Relaxed structures from a DFT study of the aqueous cleavage of the Si-C bond of SiF3-CH3 (a cluster model of a low-k organosilicate) by HF; 4 further explicit waters

They can include metastable forms and fragments. Learned potentials proposed many of the starting structures.

The reactants' complex (1 C, 4 F, 12 H, 4 O and 1 Si atoms, singlet), relaxed in B3LYP-D4 in a continuum of water:
22
pbc="F F F"
F 0.987 -0.64 -0.798
Si 2.219 -0.074 0.045
F 3.516 -0.691 -0.663
F 2.283 1.491 -0.276
C 2.152 -0.459 1.818
F -2.125 -2.093 -0.518
O -0.987 1.962 -1.665
O -1.431 -1.007 1.508
O -1.885 -0.421 -2.68
O -0.748 1.499 0.996
H 1.285 0.031 2.283
H 2.069 -1.548 1.961
H 3.071 -0.106 2.31
H -1.267 -0.829 -3.305
H -0.113 2.142 -2.043
H -0.848 1.698 0.028
H -1.809 -1.632 0.35
H -0.644 -1.435 1.883
H -1.951 -1.058 -1.936
H -1.271 1.103 -2.068
H -1.335 2.124 1.448
H -1.165 -0.057 1.321

The products' complex (1 C, 4 F, 12 H, 4 O and 1 Si atoms, singlet), relaxed in B3LYP-D4 in a continuum of water:
22
pbc="F F F"
F 0.879 2.348 -3.236
Si 1.047 1.681 -1.756
F 1.682 3.126 -1.159
F 0.412 0.224 -2.356
C 1.622 -0.76 1.387
F 2.462 0.927 -1.457
O -0.203 1.733 -0.642
O -1.636 -0.501 2.618
O -1.877 -0.083 0.088
O -0.928 -1.955 -1.379
H 1.123 -1.202 0.514
H 1.267 0.271 1.523
H 2.71 -0.756 1.227
H 1.386 -1.353 2.284
H -0.184 2.494 -0.042
H -2.406 -0.959 2.993
H -0.875 -1.063 2.839
H -1.583 -0.907 -0.447
H -1.226 0.657 -0.179
H -1.765 -0.273 1.087
H -1.548 -2.32 -2.03
H -0.36 -1.332 -1.877

An intermediate (1 C, 4 F, 12 H, 4 O and 1 Si atoms, singlet), relaxed in B3LYP-D4 in a continuum of water:
22
pbc="F F F"
F -0.487 -2.211 -1.502
Si 0.462 -1.617 -0.224
F -0.939 -1.262 0.593
F 1.068 -0.477 -1.27
C 1.382 -3.194 0.114
F 1.308 -0.762 1.037
O 1.373 1.923 1.18
O -0.789 2.551 -0.03
O -2.561 0.964 0.946
O -0.366 1.62 -2.395
H 2.459 -3.036 -0.062
H 1.271 -3.473 1.174
H 1.044 -4.031 -0.512
H 1.39 0.937 1.187
H 1.384 2.192 2.112
H 0.082 2.333 0.479
H -1.521 1.965 0.383
H -0.657 2.218 -0.991
H -2.761 1.122 1.883
H -2.086 0.11 0.921
H 0.122 0.8 -2.183
H -1.178 1.328 -2.84
